Relaxed structures: P-4m2 Si3Ge(110) [diamond structure (100)] on C2/m As2Te3(001)

3 cells of Si3Ge(110) on 3 of As2Te3(001), with [1-11] along [1-10]; the film is strained by +1.6% and −3.5% in the plane and +1.0% along its normal. The learned potential PET-MAD placed the film on the substrate, for up to three pairs of terminations. DFT then relaxed up to 6 Å on each side of the interface, with the rest of the substrate held and the rest of the film rigid, and the same atoms of each slab alone.

The interface (As36Ge27H12Si81Te54), relaxed in r2SCAN+rVV10:
210
Lattice="2.0108 7.3267 0 -12.0649 0 0 0 0 69.12" pbc="T T F"
As -10.04 6.978 6.785
As -6.018 6.978 6.785
As -1.996 6.978 6.785
Te -8.04 2.103 7.632
Te -4.019 2.103 7.632
Te 0.003 2.103 7.632
Te -8.029 5.908 8.222
Te -4.007 5.908 8.222
Te 0.014 5.908 8.222
As -10.057 1.299 9.601
As -6.036 1.299 9.601
As -2.014 1.299 9.601
Te -10.053 3.805 10.698
Te -6.032 3.805 10.698
Te -2.01 3.805 10.698
Te -8.045 0.297 11.354
Te -4.023 0.297 11.354
Te -0.002 0.297 11.354
As -8.043 2.824 12.45
As -4.022 2.824 12.45
As 0 2.824 12.45
Te -8.043 5.442 13.91
Te -4.022 5.442 13.91
Te 0 5.442 13.91
Te -10.054 1.92 14.382
Te -6.032 1.92 14.382
Te -2.011 1.92 14.382
As -10.054 4.353 15.408
As -6.032 4.353 15.408
As -2.011 4.353 15.408
As -8.043 0.545 16.662
As -4.022 0.545 16.662
As 0 0.545 16.662
Te -8.043 2.978 17.688
Te -4.022 2.978 17.688
Te 0 2.978 17.688
Te -8.043 6.782 18.16
Te -4.022 6.782 18.16
Te 0 6.782 18.16
As -10.054 2.074 19.619
As -6.032 2.074 19.619
As -2.011 2.074 19.619
Te -10.054 4.606 20.705
Te -6.032 4.606 20.705
Te -2.011 4.606 20.705
Te -8.043 1.101 21.355
Te -4.022 1.101 21.355
Te 0 1.101 21.355
As -8.043 3.634 22.44
As -4.022 3.634 22.44
As 0 3.634 22.44
Te -8.043 6.252 23.9
Te -4.022 6.252 23.9
Te 0 6.252 23.9
Te -10.054 2.729 24.371
Te -6.032 2.729 24.371
Te -2.011 2.729 24.371
As -10.054 5.162 25.398
As -6.032 5.162 25.398
As -2.011 5.162 25.398
As -8.043 1.354 26.651
As -4.022 1.354 26.651
As 0 1.354 26.651
Te -8.043 3.788 27.678
Te -4.022 3.788 27.678
Te 0 3.788 27.678
Te -10.054 0.265 28.149
Te -6.032 0.265 28.149
Te -2.011 0.265 28.149
As -10.054 2.883 29.609
As -6.032 2.883 29.609
As -2.011 2.883 29.609
Te -6.094 5.371 30.747
Te -10.015 5.331 30.805
Te -2.027 5.438 30.802
Te 0.039 1.792 31.202
Te -8.059 1.816 31.257
Te -4.008 2.022 31.472
As -3.953 4.518 32.422
As -8.172 4.237 32.456
As 0.033 4.405 32.669
Te 0.496 6.908 33.802
Te -10.197 2.822 34.078
Te -6.851 0.321 34.264
Te -2.004 3.41 34.501
Te -8.904 6.653 34.468
Te -6.08 3.549 35.009
Si -6.633 1.521 36.425
As -1.293 7.113 36.444
As -10.246 3.49 36.634
Si -1.887 4.73 36.641
As -5.646 5.581 36.65
Si -9.504 5.835 36.752
Ge -8.505 2.126 37.865
Si -0.263 3.552 37.925
Ge 0.731 6.96 37.888
Si -4.934 0.799 37.955
Ge -3.877 4.598 38.007
Si -7.56 5.7 38.064
Si -0.745 1.589 39.188
Si -9.135 0.297 39.312
Si -4.357 2.651 39.285
Si -8.063 3.901 39.421
Si -3.48 6.433 39.444
Si 0.331 5.205 39.456
Ge -10.992 0.942 40.654
Si -2.533 2.133 40.67
Ge -6.177 3.301 40.724
Si -5.312 7.031 40.748
Si -9.9 4.55 40.767
Ge -1.577 5.819 40.759
Si -3.061 0.351 42.121
Si -6.736 1.486 42.137
Si -10.47 2.747 42.127
Si -2.042 3.93 42.114
Si -5.776 5.192 42.123
Si -9.408 6.403 42.108
Si -4.909 0.907 43.497
Ge -8.596 2.127 43.483
Si -0.217 3.35 43.497
Ge -3.904 4.57 43.483
Si -7.59 5.792 43.497
Ge 0.788 7.012 43.483
Si -9.078 0.277 44.888
Si -0.741 1.538 44.886
Si -4.386 2.719 44.888
Si -8.114 3.98 44.886
Si 0.306 5.161 44.888
Si -3.422 6.423 44.886
Ge -10.942 0.906 46.245
Ge -6.25 3.348 46.245
Ge -1.558 5.791 46.245
Si -2.563 2.129 46.259
Si -9.936 4.571 46.259
Si -5.244 7.013 46.259
Si -3.087 0.317 47.649
Si -10.46 2.759 47.649
Si -5.768 5.202 47.649
Si -6.732 1.498 47.65
Si -2.04 3.94 47.65
Si -9.413 6.382 47.65
Si -4.909 0.907 49.022
Ge -8.596 2.127 49.008
Si -0.217 3.35 49.022
Ge -3.904 4.57 49.008
Si -7.59 5.792 49.022
Ge 0.788 7.012 49.008
Si -9.078 0.277 50.413
Si -0.741 1.538 50.411
Si -4.386 2.719 50.413
Si -8.114 3.98 50.411
Si 0.306 5.161 50.413
Si -3.422 6.423 50.411
Ge -10.942 0.906 51.77
Si -2.563 2.129 51.784
Ge -6.25 3.348 51.77
Si -9.936 4.571 51.784
Ge -1.558 5.791 51.77
Si -5.244 7.013 51.784
Si -3.087 0.317 53.174
Si -6.732 1.498 53.175
Si -10.46 2.759 53.174
Si -2.04 3.94 53.175
Si -5.768 5.202 53.174
Si -9.413 6.382 53.175
Si -4.909 0.907 54.547
Ge -8.596 2.127 54.533
Si -0.217 3.35 54.547
Ge -3.904 4.57 54.533
Si -7.59 5.792 54.547
Ge 0.788 7.012 54.533
Si -9.083 0.269 55.933
Si -0.731 1.546 55.941
Si -4.391 2.711 55.933
Si -8.104 3.989 55.941
Si 0.3 5.154 55.933
Si -3.412 6.431 55.941
Ge -10.933 0.899 57.307
Si -2.565 2.142 57.294
Ge -6.241 3.341 57.307
Si -9.938 4.584 57.294
Ge -1.549 5.783 57.307
Si -5.246 7.026 57.294
Si -3.054 0.33 58.678
Si -6.755 1.492 58.719
Si -10.427 2.772 58.678
Si -2.063 3.934 58.719
Si -5.735 5.214 58.678
Si -9.436 6.376 58.719
Si -4.899 0.862 60.009
Si -0.207 3.304 60.009
Si -7.58 5.747 60.009
Ge -8.579 2.226 60.068
Ge -3.887 4.668 60.068
Ge 0.805 7.11 60.068
H -4.516 1.967 60.916
H 0.175 4.409 60.916
H -7.198 6.852 60.916
H -9.014 1.14 61.042
H -4.322 3.582 61.042
H 0.37 6.024 61.042
Si -0.683 1.583 61.457
Si -8.056 4.025 61.457
Si -3.364 6.467 61.457
H -11.583 1.273 62.33
H -1.854 1.896 62.321
H -6.891 3.715 62.33
H -9.227 4.338 62.321
H -2.2 6.157 62.33
H -4.535 6.78 62.321

The strained slab of P-4m2 Si3Ge(110) [diamond structure (100)] alone (Ge27H12Si81), relaxed in r2SCAN+rVV10:
120
Lattice="2.0108 7.3267 0 -12.0649 0 0 0 0 40.32" pbc="T T F"
Si -7.229 0.288 7.624
Si -1.175 5.216 7.712
Si -9.16 5.252 7.941
Ge 0.974 6.661 8.623
Ge -3.347 4.582 8.707
Si -7.123 6.091 8.654
Si -5.432 0.95 8.978
Ge -8.029 2.051 8.99
Si -0.664 3.452 9.05
Si -7.999 4.209 10.026
Si -0.864 1.343 10.072
Si -4.339 2.773 10.07
Si -9.066 0.375 10.331
Si 0.334 5.107 10.344
Si -3.394 6.378 10.323
Si -2.599 2.055 11.528
Ge -6.176 3.451 11.506
Ge -11.023 0.94 11.555
Si -9.823 4.519 11.591
Ge -1.511 5.813 11.685
Si -5.231 7.032 11.669
Si -3.07 0.336 13.047
Si -6.688 1.566 12.969
Si -10.444 2.755 12.994
Si -2.046 3.891 12.966
Si -5.746 5.23 13.033
Si -9.405 6.376 12.972
Si -4.893 0.914 14.374
Ge -8.58 2.134 14.36
Si -0.201 3.357 14.374
Ge -3.888 4.577 14.36
Si -7.574 5.799 14.374
Ge 0.804 7.019 14.36
Si -9.062 0.284 15.765
Si -0.725 1.545 15.764
Si -4.37 2.726 15.765
Si -8.098 3.987 15.764
Si 0.322 5.168 15.765
Si -3.406 6.43 15.764
Ge -10.926 0.913 17.123
Si -2.547 2.136 17.137
Ge -6.234 3.355 17.123
Si -9.92 4.578 17.137
Ge -1.542 5.798 17.123
Si -5.228 7.02 17.137
Si -3.071 0.324 18.526
Si -6.716 1.505 18.528
Si -10.444 2.766 18.526
Si -2.024 3.947 18.528
Si -5.752 5.209 18.526
Si -9.397 6.389 18.528
Si -4.893 0.914 19.899
Ge -8.58 2.134 19.885
Si -0.201 3.357 19.899
Ge -3.888 4.577 19.885
Si -7.574 5.799 19.899
Ge 0.804 7.019 19.885
Si -9.062 0.284 21.29
Si -0.725 1.545 21.289
Si -4.37 2.726 21.29
Si -8.098 3.987 21.289
Si 0.322 5.168 21.29
Si -3.406 6.43 21.289
Ge -10.926 0.913 22.648
Ge -6.234 3.355 22.648
Ge -1.542 5.798 22.648
Si -2.547 2.136 22.662
Si -9.92 4.578 22.662
Si -5.228 7.02 22.662
Si -3.071 0.324 24.051
Si -6.716 1.505 24.053
Si -10.444 2.766 24.051
Si -2.024 3.947 24.053
Si -5.752 5.209 24.051
Si -9.397 6.389 24.053
Si -4.893 0.914 25.424
Ge -8.58 2.134 25.41
Si -0.201 3.357 25.424
Ge -3.888 4.577 25.41
Si -7.574 5.799 25.424
Ge 0.804 7.019 25.41
Si -9.067 0.276 26.811
Si -0.715 1.553 26.819
Si -4.375 2.718 26.811
Si -8.088 3.996 26.819
Si 0.316 5.161 26.811
Si -3.396 6.438 26.819
Ge -10.917 0.906 28.184
Si -2.549 2.149 28.172
Ge -6.225 3.348 28.184
Si -9.922 4.591 28.172
Ge -1.533 5.79 28.184
Si -5.23 7.033 28.172
Si -3.038 0.337 29.555
Si -6.739 1.498 29.597
Si -10.411 2.779 29.555
Si -2.047 3.941 29.597
Si -5.719 5.221 29.555
Si -9.42 6.383 29.597
Si -4.883 0.869 30.886
Ge -8.562 2.233 30.946
Si -0.191 3.311 30.886
Ge -3.871 4.675 30.946
Si -7.564 5.753 30.886
Ge 0.821 7.117 30.946
H -4.5 1.974 31.793
H 0.191 4.416 31.793
H -7.182 6.859 31.793
H -8.998 1.147 31.919
H -4.306 3.589 31.919
H 0.386 6.031 31.919
Si -0.667 1.59 32.334
Si -8.04 4.032 32.334
Si -3.348 6.474 32.334
H -11.567 1.28 33.208
H -1.838 1.903 33.198
H -6.875 3.722 33.208
H -9.211 4.345 33.198
H -2.184 6.165 33.208
H -4.519 6.787 33.198
